Relaxed structures from a DFT study of Zn on Ru's site at the top of the slip by 1/3[-12-10] on (10-10) in Ru (P63/mmc)

They can include metastable forms and reference structures, such as a clean host or a free molecule. Learned potentials proposed many of the starting structures, and made any amorphous part.

A guest at one site (Ru143Zn), relaxed in r2SCAN with the slip held:
144
Lattice="5.4086 -8.5252 0 5.4086 8.5252 0 0.2704 0 21.2724" pbc="T T T"
Ru 5.408 -5.329 0.716
Ru 2.704 -1.066 0.714
Ru 5.41 -1.065 0.716
Ru 8.113 -1.064 0.717
Ru 2.704 3.197 0.714
Ru 5.41 3.196 0.716
Ru 8.113 3.196 0.717
Ru 5.408 7.46 0.716
Ru 4.056 -3.197 1.494
Ru 6.76 -3.196 1.495
Ru 1.349 1.066 1.493
Ru 4.06 1.066 1.494
Ru 6.761 1.066 1.497
Ru 9.465 1.066 1.498
Ru 4.056 5.329 1.494
Ru 6.76 5.328 1.495
Ru 6.761 -5.327 3.048
Ru 1.352 -1.067 3.048
Ru 4.056 -1.067 3.048
Ru 4.056 3.199 3.048
Ru 4.059 -5.329 3.051
Ru 6.759 -1.065 3.051
Ru 9.467 -1.065 3.051
Ru 6.759 3.196 3.051
Ru 2.705 -3.195 3.833
Ru 5.408 -3.197 3.835
Ru 8.113 -3.199 3.833
Ru 2.703 1.066 3.828
Ru 5.403 1.066 3.849
Ru 8.113 1.066 3.837
Ru 5.408 5.328 3.835
Ru 5.416 -7.46 3.851
Ru 5.408 -5.329 5.406
Ru 2.703 -1.06 5.398
Ru 5.409 -1.064 5.407
Ru 8.114 -1.075 5.407
Ru 2.703 3.191 5.398
Ru 5.409 3.195 5.407
Ru 8.114 3.207 5.407
Ru 5.408 7.461 5.406
Ru 4.061 -3.199 6.197
Ru 6.758 -3.192 6.194
Ru 1.354 1.066 6.185
Ru 4.058 1.066 6.165
Ru 6.756 1.066 6.212
Ru 9.464 1.066 6.206
Ru 4.061 5.331 6.197
Ru 6.758 5.323 6.194
Ru 4.061 -5.323 7.677
Ru 6.779 -5.289 7.666
Ru 1.371 -1.105 7.666
Ru 4.032 -1.096 7.671
Ru 6.762 -1.071 7.675
Ru 9.469 -1.071 7.677
Ru 4.032 3.227 7.671
Ru 6.762 3.203 7.675
Ru 5.391 -7.46 8.579
Ru 2.706 -3.212 8.573
Ru 5.41 -3.183 8.58
Ru 8.115 -3.181 8.573
Zn 2.705 1.066 8.566
Ru 5.417 1.066 8.587
Ru 8.115 1.066 8.559
Ru 5.41 5.314 8.58
Ru 4.324 -5.343 10.232
Ru 7.018 -5.308 10.208
Ru 1.609 -1.086 10.208
Ru 4.345 -1.092 10.234
Ru 7.03 -1.059 10.235
Ru 9.732 -1.051 10.232
Ru 4.345 3.224 10.234
Ru 7.03 3.19 10.235
Ru 5.683 -7.46 11.126
Ru 2.973 -3.204 11.126
Ru 5.678 -3.208 11.124
Ru 8.382 -3.19 11.126
Ru 2.983 1.066 11.107
Ru 5.678 1.066 11.127
Ru 8.377 1.066 11.126
Ru 5.678 5.339 11.124
Ru 5.676 -5.33 12.605
Ru 2.976 -1.075 12.582
Ru 5.682 -1.068 12.601
Ru 8.381 -1.065 12.597
Ru 2.976 3.206 12.582
Ru 5.682 3.2 12.601
Ru 8.381 3.196 12.597
Ru 5.676 7.461 12.605
Ru 4.325 -3.197 13.394
Ru 7.034 -3.2 13.394
Ru 1.627 1.066 13.379
Ru 4.321 1.066 13.378
Ru 7.03 1.066 13.395
Ru 9.736 1.066 13.39
Ru 4.325 5.328 13.394
Ru 7.034 5.332 13.394
Ru 4.327 -5.33 14.963
Ru 7.033 -5.33 14.961
Ru 1.624 -1.064 14.961
Ru 4.325 -1.065 14.961
Ru 7.031 -1.064 14.965
Ru 9.735 -1.064 14.963
Ru 4.325 3.196 14.961
Ru 7.031 3.196 14.965
Ru 5.681 -7.46 15.743
Ru 2.975 -3.197 15.746
Ru 5.679 -3.196 15.745
Ru 8.383 -3.197 15.746
Ru 2.974 1.066 15.745
Ru 5.678 1.066 15.743
Ru 8.383 1.066 15.748
Ru 5.679 5.328 15.745
Ru 5.678 -5.328 17.299
Ru 2.975 -1.066 17.299
Ru 5.68 -1.066 17.299
Ru 8.383 -1.066 17.302
Ru 2.975 3.197 17.299
Ru 5.68 3.197 17.299
Ru 8.383 3.197 17.302
Ru 5.678 7.459 17.299
Ru 4.327 -3.197 18.081
Ru 7.031 -3.197 18.082
Ru 1.622 1.066 18.079
Ru 4.327 1.066 18.08
Ru 7.031 1.066 18.082
Ru 9.736 1.066 18.082
Ru 4.327 5.328 18.081
Ru 7.031 5.328 18.082
Ru 4.328 -5.329 19.646
Ru 7.032 -5.329 19.646
Ru 1.623 -1.065 19.646
Ru 4.326 -1.065 19.646
Ru 7.031 -1.065 19.647
Ru 9.736 -1.065 19.646
Ru 4.326 3.197 19.646
Ru 7.031 3.197 19.647
Ru 5.681 -7.46 20.423
Ru 2.975 -3.197 20.421
Ru 5.679 -3.197 20.421
Ru 8.384 -3.197 20.421
Ru 2.975 1.066 20.421
Ru 5.677 1.066 20.422
Ru 8.383 1.066 20.421
Ru 5.679 5.328 20.421

A guest at one site (Ru143Zn), relaxed in r2SCAN with the slip held:
144
Lattice="5.4086 -8.5252 0 5.4086 8.5252 0 0.2704 0 21.2724" pbc="T T T"
Ru 5.408 -5.328 0.712
Ru 2.704 -1.067 0.714
Ru 5.408 -1.065 0.714
Ru 8.113 -1.065 0.714
Ru 2.706 3.197 0.713
Ru 5.41 3.197 0.715
Ru 8.112 3.197 0.717
Ru 5.408 7.458 0.714
Ru 4.055 -3.199 1.498
Ru 6.761 -3.197 1.495
Ru 1.352 1.066 1.495
Ru 4.058 1.068 1.497
Ru 6.76 1.067 1.497
Ru 9.464 1.068 1.498
Ru 4.058 5.326 1.497
Ru 6.76 5.327 1.497
Ru 1.353 -1.065 3.05
Ru 6.761 -1.066 3.05
Ru 6.761 3.197 3.048
Ru 4.069 -5.328 3.067
Ru 6.761 -5.328 3.058
Ru 4.056 -1.066 3.051
Ru 9.465 -1.065 3.051
Ru 4.042 3.197 3.067
Ru 5.41 -7.462 3.832
Ru 2.706 -3.199 3.833
Ru 5.41 -3.194 3.832
Ru 8.111 -3.192 3.834
Ru 2.702 1.061 3.834
Ru 5.408 1.067 3.833
Ru 8.114 1.067 3.833
Ru 5.408 5.327 3.833
Ru 5.392 -5.328 5.388
Ru 2.709 -1.073 5.402
Ru 5.404 -1.062 5.399
Ru 8.117 -1.058 5.402
Ru 2.725 3.197 5.378
Ru 5.408 3.197 5.413
Ru 8.11 3.197 5.408
Ru 5.404 7.456 5.399
Ru 4.06 -3.201 6.202
Ru 6.763 -3.17 6.204
Ru 1.354 1.039 6.204
Ru 4.052 1.067 6.197
Ru 6.759 1.061 6.199
Ru 9.469 1.069 6.202
Ru 4.052 5.327 6.197
Ru 6.759 5.332 6.199
Ru 4.054 -5.328 7.684
Zn 6.749 -5.328 7.711
Ru 1.353 -1.059 7.676
Ru 4.068 -1.065 7.671
Ru 6.762 -1.072 7.676
Ru 9.477 -1.066 7.671
Ru 4.042 3.197 7.683
Ru 6.763 3.197 7.671
Ru 5.392 -7.504 8.585
Ru 2.701 -3.183 8.559
Ru 5.392 -3.153 8.585
Ru 8.137 -3.128 8.567
Ru 2.729 0.996 8.567
Ru 5.405 1.067 8.565
Ru 8.109 1.051 8.559
Ru 5.405 5.327 8.565
Ru 4.333 -5.328 10.227
Ru 7.033 -5.328 10.249
Ru 1.616 -1.077 10.229
Ru 4.326 -1.075 10.226
Ru 7.025 -1.054 10.229
Ru 9.735 -1.056 10.226
Ru 4.329 3.197 10.233
Ru 7.034 3.197 10.226
Ru 5.679 -7.454 11.123
Ru 2.976 -3.201 11.121
Ru 5.679 -3.202 11.123
Ru 8.384 -3.2 11.115
Ru 2.975 1.069 11.115
Ru 5.677 1.071 11.123
Ru 8.385 1.07 11.121
Ru 5.677 5.323 11.123
Ru 5.678 -5.328 12.596
Ru 2.974 -1.066 12.589
Ru 5.68 -1.066 12.594
Ru 8.382 -1.065 12.589
Ru 2.973 3.197 12.575
Ru 5.682 3.197 12.599
Ru 8.384 3.197 12.595
Ru 5.68 7.46 12.594
Ru 4.326 -3.195 13.39
Ru 7.033 -3.196 13.392
Ru 1.624 1.064 13.392
Ru 4.325 1.066 13.388
Ru 7.032 1.064 13.39
Ru 9.735 1.064 13.39
Ru 4.325 5.328 13.388
Ru 7.032 5.33 13.39
Ru 4.328 -5.328 14.964
Ru 7.031 -5.328 14.963
Ru 1.623 -1.066 14.962
Ru 4.327 -1.065 14.96
Ru 7.031 -1.065 14.962
Ru 9.735 -1.066 14.96
Ru 4.325 3.197 14.963
Ru 7.032 3.197 14.962
Ru 5.68 -7.46 15.745
Ru 2.975 -3.197 15.746
Ru 5.68 -3.196 15.745
Ru 8.383 -3.197 15.746
Ru 2.974 1.066 15.746
Ru 5.678 1.066 15.745
Ru 8.384 1.065 15.746
Ru 5.678 5.328 15.745
Ru 5.679 -5.328 17.298
Ru 2.974 -1.066 17.299
Ru 5.68 -1.065 17.299
Ru 8.383 -1.065 17.299
Ru 2.975 3.197 17.298
Ru 5.679 3.197 17.3
Ru 8.382 3.197 17.301
Ru 5.68 7.459 17.299
Ru 4.326 -3.197 18.081
Ru 7.031 -3.196 18.08
Ru 1.623 1.065 18.08
Ru 4.327 1.066 18.081
Ru 7.031 1.066 18.079
Ru 9.735 1.066 18.081
Ru 4.327 5.328 18.081
Ru 7.031 5.328 18.079
Ru 4.33 -5.328 19.649
Ru 7.031 -5.328 19.647
Ru 1.623 -1.066 19.644
Ru 4.327 -1.066 19.647
Ru 7.031 -1.065 19.644
Ru 9.736 -1.066 19.647
Ru 4.324 3.197 19.649
Ru 7.031 3.197 19.645
Ru 5.68 -7.461 20.42
Ru 2.976 -3.198 20.423
Ru 5.68 -3.196 20.42
Ru 8.382 -3.196 20.421
Ru 2.974 1.065 20.421
Ru 5.678 1.066 20.423
Ru 8.385 1.066 20.423
Ru 5.678 5.328 20.423

A guest at one site (Ru143Zn), relaxed in r2SCAN with the slip held:
144
Lattice="5.4086 -8.5252 0 5.4086 8.5252 0 0.2704 0 21.2724" pbc="T T T"
Ru 5.409 -5.327 0.715
Ru 2.704 -1.067 0.716
Ru 5.407 -1.064 0.715
Ru 8.114 -1.064 0.716
Ru 2.704 3.198 0.716
Ru 5.407 3.196 0.715
Ru 8.114 3.196 0.716
Ru 5.409 7.458 0.715
Ru 4.057 -3.197 1.493
Ru 6.76 -3.2 1.498
Ru 1.352 1.066 1.496
Ru 4.051 1.066 1.514
Ru 6.761 1.066 1.499
Ru 9.471 1.066 1.513
Ru 4.057 5.328 1.493
Ru 6.76 5.332 1.498
Ru 4.055 -5.326 3.047
Ru 4.058 -1.068 3.047
Ru 9.464 -1.068 3.047
Ru 4.058 3.2 3.047
Ru 6.76 -5.333 3.052
Ru 1.352 -1.06 3.052
Ru 6.761 -1.07 3.05
Ru 6.761 3.201 3.05
Ru 5.398 -7.46 3.815
Ru 2.707 -3.202 3.829
Ru 5.405 -3.192 3.829
Ru 8.116 -3.192 3.829
Ru 2.715 1.066 3.814
Ru 5.404 1.066 3.84
Ru 8.119 1.066 3.84
Ru 5.405 5.323 3.829
Ru 5.404 -5.3 5.406
Ru 2.71 -1.096 5.406
Ru 5.408 -1.072 5.408
Ru 8.112 -1.071 5.407
Ru 2.71 3.228 5.406
Ru 5.408 3.203 5.408
Ru 8.112 3.203 5.407
Ru 5.404 7.431 5.406
Ru 4.054 -3.198 6.201
Ru 6.759 -3.204 6.194
Zn 1.357 1.066 6.15
Ru 4.083 1.066 6.212
Ru 6.762 1.066 6.203
Ru 9.441 1.066 6.215
Ru 4.054 5.329 6.201
Ru 6.759 5.336 6.194
Ru 4.06 -5.326 7.675
Ru 6.761 -5.3 7.673
Ru 1.353 -1.094 7.673
Ru 4.05 -1.07 7.674
Ru 6.763 -1.072 7.677
Ru 9.468 -1.068 7.675
Ru 4.05 3.202 7.674
Ru 6.763 3.203 7.677
Ru 5.469 -7.46 8.575
Ru 2.694 -3.202 8.57
Ru 5.403 -3.185 8.563
Ru 8.103 -3.192 8.57
Ru 2.668 1.066 8.566
Ru 5.419 1.066 8.571
Ru 8.109 1.066 8.574
Ru 5.403 5.316 8.563
Ru 7.032 -5.367 10.234
Ru 4.319 -5.304 10.231
Ru 4.332 -1.082 10.235
Ru 7.032 -1.056 10.231
Ru 9.728 -1.09 10.231
Ru 1.624 -1.026 10.234
Ru 4.332 3.214 10.235
Ru 7.032 3.187 10.231
Ru 5.65 -7.46 11.124
Ru 2.968 -3.198 11.122
Ru 5.69 -3.199 11.121
Ru 8.376 -3.196 11.122
Ru 2.997 1.066 11.102
Ru 5.674 1.066 11.124
Ru 8.388 1.066 11.122
Ru 5.69 5.331 11.121
Ru 5.677 -5.329 12.593
Ru 2.977 -1.064 12.589
Ru 5.678 -1.066 12.597
Ru 8.384 -1.066 12.6
Ru 2.977 3.195 12.589
Ru 5.678 3.197 12.597
Ru 8.384 3.197 12.6
Ru 5.677 7.461 12.593
Ru 4.328 -3.197 13.389
Ru 7.032 -3.198 13.392
Ru 1.621 1.066 13.376
Ru 4.329 1.066 13.397
Ru 7.03 1.066 13.39
Ru 9.732 1.066 13.4
Ru 4.328 5.329 13.389
Ru 7.032 5.329 13.392
Ru 4.326 -5.327 14.964
Ru 7.031 -5.329 14.961
Ru 1.623 -1.065 14.961
Ru 4.327 -1.066 14.963
Ru 7.031 -1.067 14.965
Ru 9.735 -1.067 14.964
Ru 4.327 3.197 14.963
Ru 7.031 3.198 14.965
Ru 5.679 -7.46 15.743
Ru 2.975 -3.196 15.746
Ru 5.679 -3.197 15.747
Ru 8.383 -3.198 15.746
Ru 2.974 1.066 15.745
Ru 5.678 1.066 15.746
Ru 8.383 1.066 15.747
Ru 5.679 5.328 15.747
Ru 5.679 -5.329 17.299
Ru 2.975 -1.066 17.299
Ru 5.679 -1.066 17.3
Ru 8.384 -1.066 17.3
Ru 2.975 3.197 17.299
Ru 5.679 3.197 17.3
Ru 8.384 3.197 17.3
Ru 5.679 7.46 17.299
Ru 4.327 -3.197 18.082
Ru 7.031 -3.198 18.08
Ru 1.622 1.066 18.081
Ru 4.325 1.066 18.081
Ru 7.031 1.066 18.082
Ru 9.737 1.066 18.081
Ru 4.327 5.328 18.082
Ru 7.031 5.329 18.08
Ru 4.327 -5.33 19.647
Ru 7.031 -5.328 19.646
Ru 1.623 -1.066 19.646
Ru 4.327 -1.064 19.647
Ru 7.031 -1.066 19.647
Ru 9.735 -1.064 19.647
Ru 4.327 3.196 19.647
Ru 7.031 3.197 19.647
Ru 5.679 -7.46 20.421
Ru 2.975 -3.197 20.42
Ru 5.679 -3.197 20.42
Ru 8.384 -3.197 20.42
Ru 2.975 1.066 20.421
Ru 5.681 1.066 20.421
Ru 8.381 1.066 20.422
Ru 5.679 5.328 20.42

A guest at one site (Ru143Zn), relaxed in r2SCAN with the slip held:
144
Lattice="5.4086 -8.5252 0 5.4086 8.5252 0 0.2704 0 21.2724" pbc="T T T"
Ru 5.387 -5.328 0.711
Ru 2.704 -1.059 0.716
Ru 5.409 -1.066 0.713
Ru 8.113 -1.073 0.716
Zn 2.704 3.197 0.711
Ru 5.43 3.197 0.711
Ru 8.113 3.197 0.718
Ru 5.409 7.459 0.713
Ru 4.054 -3.194 1.497
Ru 6.763 -3.167 1.498
Ru 1.354 1.035 1.498
Ru 4.054 1.035 1.497
Ru 6.763 1.063 1.497
Ru 9.462 1.063 1.497
Ru 6.763 5.331 1.497
Ru 4.054 5.359 1.497
Ru 4.056 -5.328 3.05
Ru 6.756 -5.328 3.067
Ru 1.352 -1.072 3.054
Ru 4.057 -1.072 3.054
Ru 6.76 -1.059 3.054
Ru 9.465 -1.059 3.054
Ru 4.061 3.197 3.066
Ru 6.761 3.197 3.05
Ru 5.407 -7.462 3.836
Ru 2.704 -3.19 3.835
Ru 5.407 -3.195 3.836
Ru 8.113 -3.201 3.83
Ru 2.704 1.07 3.83
Ru 5.41 1.064 3.836
Ru 8.113 1.059 3.835
Ru 5.41 5.33 3.836
Ru 5.417 -5.328 5.388
Ru 2.704 -1.062 5.405
Ru 5.409 -1.066 5.407
Ru 8.113 -1.069 5.405
Ru 2.704 3.197 5.408
Ru 5.4 3.197 5.389
Ru 8.113 3.197 5.403
Ru 5.409 7.459 5.407
Ru 4.058 -3.197 6.203
Ru 6.76 -3.197 6.202
Ru 1.351 1.065 6.202
Ru 4.057 1.065 6.203
Ru 6.759 1.066 6.203
Ru 9.467 1.066 6.203
Ru 4.057 5.328 6.203
Ru 6.759 5.328 6.203
Ru 4.057 -5.328 7.673
Ru 6.759 -5.328 7.675
Ru 1.352 -1.065 7.677
Ru 4.056 -1.065 7.677
Ru 6.761 -1.066 7.677
Ru 9.465 -1.066 7.677
Ru 4.058 3.197 7.675
Ru 6.761 3.197 7.673
Ru 5.408 -7.457 8.563
Ru 2.705 -3.198 8.563
Ru 5.408 -3.199 8.563
Ru 8.113 -3.198 8.566
Ru 2.704 1.067 8.566
Ru 5.409 1.069 8.564
Ru 8.113 1.067 8.563
Ru 5.409 5.325 8.564
Ru 4.328 -5.328 10.231
Ru 7.029 -5.328 10.231
Ru 1.623 -1.065 10.233
Ru 4.328 -1.066 10.232
Ru 7.031 -1.066 10.233
Ru 9.736 -1.065 10.232
Ru 4.328 3.197 10.23
Ru 7.029 3.197 10.231
Ru 5.678 -7.46 11.121
Ru 2.975 -3.197 11.119
Ru 5.678 -3.197 11.121
Ru 8.384 -3.198 11.121
Ru 2.975 1.066 11.121
Ru 5.68 1.066 11.121
Ru 8.383 1.066 11.119
Ru 5.68 5.328 11.121
Ru 5.68 -5.328 12.595
Ru 2.975 -1.065 12.594
Ru 5.679 -1.066 12.595
Ru 8.384 -1.066 12.594
Ru 2.975 3.197 12.595
Ru 5.677 3.197 12.596
Ru 8.383 3.197 12.595
Ru 5.679 7.46 12.595
Ru 4.327 -3.197 13.39
Ru 7.032 -3.196 13.389
Ru 1.623 1.065 13.389
Ru 4.327 1.065 13.389
Ru 7.03 1.065 13.39
Ru 9.736 1.066 13.39
Ru 4.327 5.329 13.389
Ru 7.03 5.329 13.39
Ru 4.325 -5.328 14.963
Ru 7.032 -5.328 14.961
Ru 1.622 -1.067 14.962
Ru 4.327 -1.067 14.962
Ru 7.031 -1.064 14.962
Ru 9.736 -1.064 14.962
Ru 4.325 3.197 14.961
Ru 7.033 3.197 14.962
Ru 5.678 -7.457 15.748
Ru 2.975 -3.199 15.745
Ru 5.678 -3.199 15.748
Ru 8.383 -3.196 15.743
Ru 2.975 1.065 15.743
Ru 5.68 1.068 15.747
Ru 8.383 1.068 15.745
Ru 5.68 5.325 15.747
Ru 5.689 -5.328 17.318
Ru 2.975 -1.065 17.296
Ru 5.679 -1.066 17.299
Ru 8.383 -1.066 17.296
Ru 2.975 3.197 17.301
Ru 5.669 3.197 17.318
Ru 8.383 3.197 17.293
Ru 5.679 7.46 17.299
Ru 4.328 -3.197 18.08
Ru 7.032 -3.194 18.079
Ru 1.623 1.063 18.079
Ru 4.326 1.062 18.078
Ru 7.03 1.066 18.08
Ru 9.737 1.066 18.08
Ru 4.326 5.331 18.078
Ru 7.03 5.328 18.08
Ru 4.327 -5.328 19.647
Ru 7.016 -5.328 19.633
Ru 1.619 -1.073 19.643
Ru 4.33 -1.074 19.643
Ru 7.028 -1.058 19.643
Ru 9.739 -1.058 19.643
Ru 4.342 3.197 19.632
Ru 7.031 3.197 19.646
Ru 5.681 -7.464 20.425
Ru 2.975 -3.194 20.421
Ru 5.681 -3.193 20.425
Ru 8.383 -3.165 20.424
Ru 2.975 1.034 20.424
Ru 5.677 1.062 20.424
Ru 8.383 1.062 20.421
Ru 5.677 5.332 20.424

A guest at one site (Ru143Zn), relaxed in r2SCAN with the slip held:
144
Lattice="5.4086 -8.5252 0 5.4086 8.5252 0 0.2704 0 21.2724" pbc="T T T"
Ru 5.401 -5.328 0.734
Ru 2.706 -1.07 0.719
Ru 5.407 -1.062 0.719
Ru 8.115 -1.061 0.719
Ru 2.711 3.197 0.733
Ru 5.407 3.197 0.714
Ru 8.114 3.197 0.714
Ru 5.407 7.455 0.719
Ru 4.055 -3.195 1.499
Ru 6.761 -3.201 1.493
Ru 1.352 1.07 1.493
Ru 4.058 1.063 1.499
Ru 6.76 1.059 1.499
Ru 9.463 1.064 1.499
Ru 4.058 5.33 1.499
Ru 6.76 5.335 1.499
Ru 4.064 -5.328 3.033
Ru 1.352 -1.061 3.049
Ru 6.761 -1.071 3.049
Ru 4.048 3.197 3.032
Ru 6.761 -5.328 3.052
Ru 4.057 -1.066 3.052
Ru 9.465 -1.065 3.052
Ru 6.761 3.197 3.051
Ru 5.409 -7.461 3.834
Ru 2.706 -3.198 3.833
Ru 5.409 -3.196 3.834
Ru 8.113 -3.196 3.834
Ru 2.704 1.065 3.834
Ru 5.407 1.067 3.832
Ru 8.114 1.067 3.833
Ru 5.407 5.327 3.832
Ru 5.407 -5.328 5.408
Ru 2.704 -1.066 5.407
Ru 5.409 -1.065 5.408
Ru 8.113 -1.065 5.407
Ru 2.706 3.197 5.408
Ru 5.412 3.197 5.406
Ru 8.11 3.197 5.408
Ru 5.409 7.459 5.408
Ru 4.056 -3.197 6.202
Ru 6.761 -3.197 6.202
Ru 1.352 1.065 6.202
Ru 4.056 1.066 6.202
Ru 6.761 1.065 6.199
Ru 9.465 1.066 6.202
Ru 4.056 5.328 6.202
Ru 6.761 5.329 6.199
Ru 4.056 -5.328 7.675
Ru 6.761 -5.328 7.674
Ru 1.353 -1.065 7.676
Ru 4.056 -1.065 7.676
Ru 6.761 -1.067 7.676
Ru 9.465 -1.066 7.676
Ru 4.057 3.197 7.675
Ru 6.76 3.197 7.675
Ru 5.409 -7.459 8.564
Ru 2.705 -3.198 8.564
Ru 5.409 -3.197 8.564
Ru 8.112 -3.198 8.565
Ru 2.703 1.067 8.565
Ru 5.408 1.066 8.565
Ru 8.113 1.066 8.564
Ru 5.408 5.328 8.565
Ru 4.328 -5.328 10.233
Ru 7.031 -5.328 10.233
Ru 1.622 -1.066 10.231
Ru 4.327 -1.066 10.231
Ru 7.031 -1.065 10.231
Ru 9.735 -1.065 10.231
Ru 4.326 3.197 10.233
Ru 7.032 3.197 10.232
Ru 5.678 -7.46 11.12
Ru 2.975 -3.197 11.121
Ru 5.678 -3.196 11.12
Ru 8.384 -3.196 11.12
Ru 2.976 1.065 11.12
Ru 5.678 1.065 11.121
Ru 8.384 1.066 11.121
Ru 5.678 5.329 11.121
Ru 5.681 -5.328 12.593
Ru 2.975 -1.066 12.593
Ru 5.679 -1.065 12.594
Ru 8.383 -1.065 12.593
Ru 2.973 3.197 12.592
Ru 5.684 3.197 12.593
Ru 8.378 3.197 12.595
Ru 5.679 7.459 12.594
Ru 4.326 -3.2 13.391
Ru 7.031 -3.196 13.388
Ru 1.622 1.065 13.388
Ru 4.328 1.069 13.392
Ru 7.031 1.066 13.39
Ru 9.734 1.068 13.391
Ru 4.328 5.325 13.392
Ru 7.031 5.328 13.39
Ru 4.338 -5.328 14.981
Ru 7.031 -5.328 14.965
Ru 1.623 -1.066 14.96
Ru 4.327 -1.065 14.961
Ru 7.031 -1.066 14.96
Ru 9.735 -1.066 14.961
Ru 4.316 3.197 14.981
Ru 7.031 3.197 14.955
Ru 5.68 -7.463 15.744
Ru 2.975 -3.197 15.745
Ru 5.68 -3.193 15.744
Ru 8.382 -3.193 15.744
Ru 2.974 1.062 15.744
Ru 5.679 1.066 15.745
Ru 8.384 1.066 15.745
Ru 5.679 5.328 15.745
Ru 5.665 -5.328 17.286
Ru 2.979 -1.074 17.296
Ru 5.674 -1.057 17.296
Ru 8.388 -1.057 17.296
Ru 2.989 3.197 17.285
Ru 5.679 3.197 17.299
Ru 8.384 3.197 17.299
Ru 5.674 7.451 17.296
Ru 4.328 -3.193 18.083
Ru 7.031 -3.163 18.081
Ru 1.623 1.031 18.081
Ru 4.325 1.062 18.083
Ru 7.031 1.062 18.081
Ru 9.737 1.061 18.083
Ru 4.325 5.332 18.083
Ru 7.031 5.332 18.081
Ru 4.303 -5.328 19.641
Zn 7.032 -5.328 19.641
Ru 1.623 -1.058 19.647
Ru 4.327 -1.066 19.644
Ru 7.031 -1.074 19.647
Ru 9.735 -1.066 19.644
Ru 4.35 3.197 19.641
Ru 7.031 3.197 19.649
Ru 5.68 -7.487 20.423
Ru 2.972 -3.193 20.422
Ru 5.68 -3.169 20.423
Ru 8.382 -3.169 20.423
Ru 2.973 1.038 20.423
Ru 5.682 1.062 20.422
Ru 8.38 1.062 20.422
Ru 5.682 5.332 20.422
